Relaxed structures: P-4m2 InGaAs2(112) [zincblende (110)] on Fd-3m MgAl2O4(110)

1 cell of InGaAs2(112) on 1 of MgAl2O4(110), with [1-10] along [1-10]; the film is strained by −2.4% and −3.1% in the plane and +2.0% along its normal. The learned potential PET-MAD placed the film on the substrate, for up to three pairs of terminations. DFT then relaxed up to 6 Å on each side of the interface, with the rest of the substrate held and the rest of the film rigid, and the same atoms of each slab alone.

The interface (28 Al, 22 As, 11 Ga, 11 In, 14 Mg and 56 O atoms), relaxed in r2SCAN+rVV10:
142
Lattice="5.7005 0 0 0 8.0617 0 0 0 57.6" pbc="T T F"
O 3.697 4.549 7.279
O 2.929 1.198 7.484
Al 3.006 3.001 7.612
O 1.476 2.97 8.542
Mg 5.477 4.125 8.531
Mg 2.95 5.984 8.478
O 1.402 7.169 8.687
Al 1.571 0.89 8.758
O 4.378 7.204 8.795
Al 4.166 0.88 8.9
O 4.21 2.736 8.943
O 0.067 0.906 9.819
Al 0.059 6.991 9.971
O 2.78 1.151 10.101
Al 2.868 3.035 10.246
O 2.862 4.902 10.226
O 0.004 5.119 10.199
Mg 0.008 1.99 11.483
O 1.563 3.14 11.54
Al 1.419 5.048 11.506
Al 4.286 5.063 11.52
O 1.259 6.923 11.511
O 4.456 6.942 11.531
O 4.139 3.13 11.592
Mg 2.849 7.974 11.586
O 2.85 4.93 12.794
O 0 5.147 12.794
Al 2.85 3.023 12.947
Al 0 7.054 12.947
O 0 0.899 13.101
O 2.85 1.116 13.101
Al 1.425 1.008 14.373
Al 4.275 1.008 14.373
O 1.578 2.915 14.373
O 4.122 2.915 14.373
Mg 0 4.031 14.373
Mg 2.85 6.046 14.373
O 1.272 7.162 14.373
O 4.429 7.162 14.373
O 0 0.899 15.644
O 2.85 1.116 15.644
Al 2.85 3.023 15.798
Al 0 7.054 15.798
O 2.85 4.93 15.951
O 0 5.147 15.951
Mg 2.85 0 17.223
Mg 0 2.015 17.223
O 1.578 3.131 17.223
O 4.122 3.131 17.223
Al 1.425 5.039 17.223
Al 4.275 5.039 17.223
O 1.272 6.946 17.223
O 4.429 6.946 17.223
O 2.85 4.93 18.495
O 0 5.147 18.495
Al 2.85 3.023 18.648
Al 0 7.054 18.648
O 0 0.899 18.801
O 2.85 1.116 18.801
Al 1.425 1.008 20.073
Al 4.275 1.008 20.073
O 1.578 2.915 20.073
O 4.122 2.915 20.073
Mg 0 4.031 20.073
Mg 2.85 6.046 20.073
O 1.272 7.162 20.073
O 4.429 7.162 20.073
O 0 0.899 21.345
O 2.85 1.116 21.345
Al 2.85 3.023 21.498
Al 0 7.054 21.498
O 2.85 4.93 21.651
O 0 5.147 21.651
Mg 0.001 2.021 22.926
O 1.572 3.146 22.891
O 4.133 3.148 22.901
Al 1.42 5.053 22.936
Al 4.281 5.055 22.933
O 1.248 6.933 22.922
O 4.453 6.932 22.922
Mg 2.852 7.978 22.866
O 2.854 4.932 24.222
O 2.86 1.162 24.343
Al 2.852 3.06 24.255
O 5.697 5.107 24.27
Al 5.697 6.995 24.457
O 5.689 0.967 24.59
Al 1.529 0.928 25.558
Al 4.163 0.923 25.61
O 1.541 2.864 25.638
O 1.371 7.232 25.645
O 4.117 2.852 25.725
O 4.345 7.232 25.661
Mg 5.671 3.993 25.913
Mg 2.864 6.051 25.911
O 2.83 1.139 26.991
Al 2.77 2.993 26.966
O 2.878 4.696 27.367
As 0.469 2.905 28.581
As 0.199 6.659 28.598
In 1.749 0.612 28.969
Ga 1.857 4.946 28.996
Ga 4.916 6.794 30.835
In 4.881 2.779 30.861
As 3.411 4.889 30.863
As 3.404 0.659 30.967
As 0.551 6.874 32.908
Ga 2.016 0.742 33.007
In 2.026 4.77 33.041
As 0.534 2.672 33.09
As 3.404 0.794 35.031
Ga 4.849 2.741 35.13
In 4.906 6.773 35.132
As 3.405 4.689 35.23
As 0.553 2.778 37.152
In 2.056 0.696 37.252
Ga 1.999 4.725 37.251
As 0.555 6.674 37.351
As 3.404 4.763 39.273
In 4.906 2.68 39.373
Ga 4.849 6.71 39.372
As 3.405 0.597 39.472
As 0.553 6.747 41.394
Ga 1.999 0.633 41.493
In 2.056 4.665 41.494
As 0.555 2.581 41.593
As 3.404 0.67 43.515
Ga 4.849 2.617 43.614
In 4.906 6.65 43.615
As 3.405 4.566 43.714
In 2.035 0.601 45.704
As 0.501 2.667 45.677
Ga 1.98 4.599 45.707
As 0.546 6.561 45.843
As 3.416 4.662 47.714
As 3.401 0.484 47.917
Ga 4.865 6.604 47.912
In 4.922 2.572 47.999
Ga 1.577 0.518 49.504
In 1.625 4.621 49.554
As 0.226 6.7 50.145
As 0.463 2.465 50.347

The strained slab of P-4m2 InGaAs2(112) [zincblende (110)] alone (22 As, 11 Ga and 11 In atoms), relaxed in r2SCAN+rVV10:
44
Lattice="5.7005 0 0 0 8.0617 0 0 0 35.84" pbc="T T F"
As 0.499 2.926 6.945
As 0.253 6.726 7.14
In 1.646 0.752 7.715
Ga 1.616 4.863 7.81
In 4.95 2.797 9.28
As 3.439 4.894 9.391
Ga 4.903 6.843 9.378
As 3.436 0.714 9.567
As 0.576 6.883 11.446
Ga 2.014 0.781 11.584
As 0.522 2.702 11.603
In 2.051 4.771 11.594
As 3.43 0.813 13.578
Ga 4.876 2.76 13.677
In 4.933 6.792 13.679
As 3.432 4.709 13.777
As 0.58 2.797 15.699
In 2.083 0.715 15.8
Ga 2.026 4.745 15.798
As 0.582 6.693 15.899
As 3.43 4.782 17.82
In 4.933 2.7 17.921
Ga 4.876 6.729 17.919
As 3.432 0.616 18.019
As 0.58 6.766 19.941
Ga 2.026 0.652 20.04
In 2.083 4.684 20.042
As 0.582 2.6 20.14
As 3.43 0.689 22.062
Ga 4.876 2.636 22.161
In 4.933 6.669 22.163
As 3.432 4.585 22.261
As 0.528 2.687 24.224
In 2.061 0.62 24.251
Ga 2.007 4.618 24.254
As 0.573 6.58 24.39
As 3.443 4.681 26.261
As 3.427 0.503 26.465
In 4.949 2.591 26.546
Ga 4.892 6.624 26.459
Ga 1.604 0.537 28.051
In 1.652 4.64 28.101
As 0.253 6.72 28.692
As 0.49 2.484 28.894
